Relaxed point defects in TeGe7Cu24 (Imm2)

Each is one defect in a periodic cell, named by the atoms that it adds and removes. Nearby atoms may have rearranged, and its site needn't be the most stable one. Unless it was free, the lattice is the bulk crystal's, which may come from another functional.

Ge in place of one Te atom (Cu48Ge15Te), relaxed in r2SCAN:
64
Lattice="8.3458 -5.2372 0 8.3458 5.2372 0 0 5.2372 9.0545" pbc="T T T"
Cu 9.393 -4.022 0.748
Cu 5.22 1.311 0.737
Cu 13.566 1.311 0.737
Cu 9.393 1.408 0.75
Ge 5.194 -1.307 0.788
Te 9.393 -1.307 0.772
Ge 13.591 -1.307 0.789
Ge 9.393 3.93 0.788
Cu 3.136 -0.017 1.532
Cu 7.304 2.64 1.533
Cu 11.482 2.64 1.532
Cu 7.305 5.221 1.532
Cu 7.235 -2.663 1.565
Cu 7.235 0.049 1.565
Cu 11.55 0.049 1.565
Cu 3.205 2.574 1.565
Cu 5.203 0.006 3.018
Cu 13.583 0.006 3.018
Cu 5.237 2.617 3.018
Cu 9.393 2.63 3.014
Cu 13.549 2.617 3.018
Cu 9.393 5.231 3.013
Cu 9.393 -2.666 3.073
Cu 9.393 0.052 3.073
Cu 7.302 -1.307 3.786
Ge 3.138 1.302 3.759
Ge 7.302 1.321 3.759
Ge 11.484 1.321 3.759
Cu 3.139 3.93 3.786
Cu 7.303 3.93 3.79
Cu 11.483 3.93 3.791
Ge 7.302 6.539 3.759
Ge 9.393 -1.307 5.323
Cu 5.22 1.311 5.276
Cu 9.393 1.312 5.273
Cu 13.566 1.312 5.275
Ge 5.212 3.93 5.323
Ge 9.393 3.93 5.291
Ge 13.573 3.93 5.323
Cu 9.393 6.548 5.273
Cu 7.314 -0.005 6.047
Cu 3.126 2.628 6.047
Cu 7.293 2.625 6.043
Cu 11.492 2.625 6.043
Cu 3.126 5.233 6.047
Cu 7.294 5.236 6.043
Cu 11.492 5.235 6.044
Cu 7.314 7.865 6.048
Cu 9.393 2.574 7.447
Cu 9.393 5.285 7.447
Cu 9.393 0 7.523
Cu 5.187 2.602 7.522
Cu 13.599 2.602 7.523
Cu 5.187 5.259 7.522
Cu 13.599 5.258 7.523
Cu 9.393 7.859 7.524
Cu 7.207 3.93 8.246
Cu 11.579 3.93 8.247
Ge 7.307 1.313 8.262
Cu 3.122 3.93 8.304
Ge 3.133 6.55 8.262
Ge 7.307 6.547 8.263
Ge 11.479 6.548 8.263
Cu 7.319 9.167 8.304

One Te vacancy (Cu48Ge14Te), relaxed in r2SCAN:
63
Lattice="8.3458 -5.2372 0 8.3458 5.2372 0 0 5.2372 9.0545" pbc="T T T"
Cu 9.39 -4.02 0.739
Cu 5.217 1.254 0.729
Cu 9.39 1.406 0.739
Cu 13.563 1.369 0.729
Te 9.365 -1.307 0.776
Ge 13.588 -1.307 0.787
Ge 9.414 3.93 0.79
Cu 7.195 -2.62 1.543
Cu 3.165 -0.039 1.515
Cu 7.195 0.006 1.543
Cu 7.301 2.63 1.528
Cu 11.511 2.662 1.515
Cu 7.301 5.23 1.528
Cu 11.559 0.052 1.555
Cu 3.213 2.571 1.555
Cu 5.198 -0.039 2.974
Cu 13.587 0.039 2.995
Cu 5.241 2.584 2.995
Cu 9.379 2.629 3.013
Cu 13.544 2.662 2.975
Cu 9.379 5.232 3.013
Cu 9.415 -2.676 3.066
Cu 9.415 0.063 3.066
Ge 3.156 1.283 3.743
Ge 7.289 1.299 3.741
Ge 11.502 1.34 3.743
Ge 7.289 6.561 3.741
Cu 7.298 -1.307 3.757
Cu 3.165 3.93 3.787
Cu 7.282 3.93 3.8
Cu 11.483 3.93 3.759
Ge 9.388 -1.307 5.322
Cu 5.225 1.319 5.272
Cu 9.39 1.311 5.267
Cu 13.571 1.304 5.272
Ge 5.216 3.93 5.348
Ge 9.403 3.93 5.306
Ge 13.571 3.93 5.325
Cu 9.39 6.55 5.267
Cu 7.299 -0.004 6.056
Cu 3.118 2.627 6.051
Cu 7.307 2.629 6.06
Cu 11.507 2.622 6.05
Cu 3.118 5.233 6.051
Cu 7.307 5.231 6.06
Cu 11.507 5.238 6.05
Cu 7.299 7.865 6.057
Cu 9.367 0.003 7.528
Cu 5.187 2.607 7.533
Cu 9.425 2.55 7.459
Cu 13.595 2.613 7.528
Cu 13.595 5.248 7.528
Cu 5.187 5.254 7.533
Cu 9.425 5.309 7.459
Cu 9.367 7.857 7.528
Ge 7.268 1.367 8.296
Cu 3.149 3.93 8.312
Cu 7.161 3.93 8.29
Cu 11.579 3.93 8.267
Ge 3.165 6.489 8.304
Ge 7.268 6.493 8.296
Ge 11.511 6.609 8.304
Cu 7.309 9.167 8.325
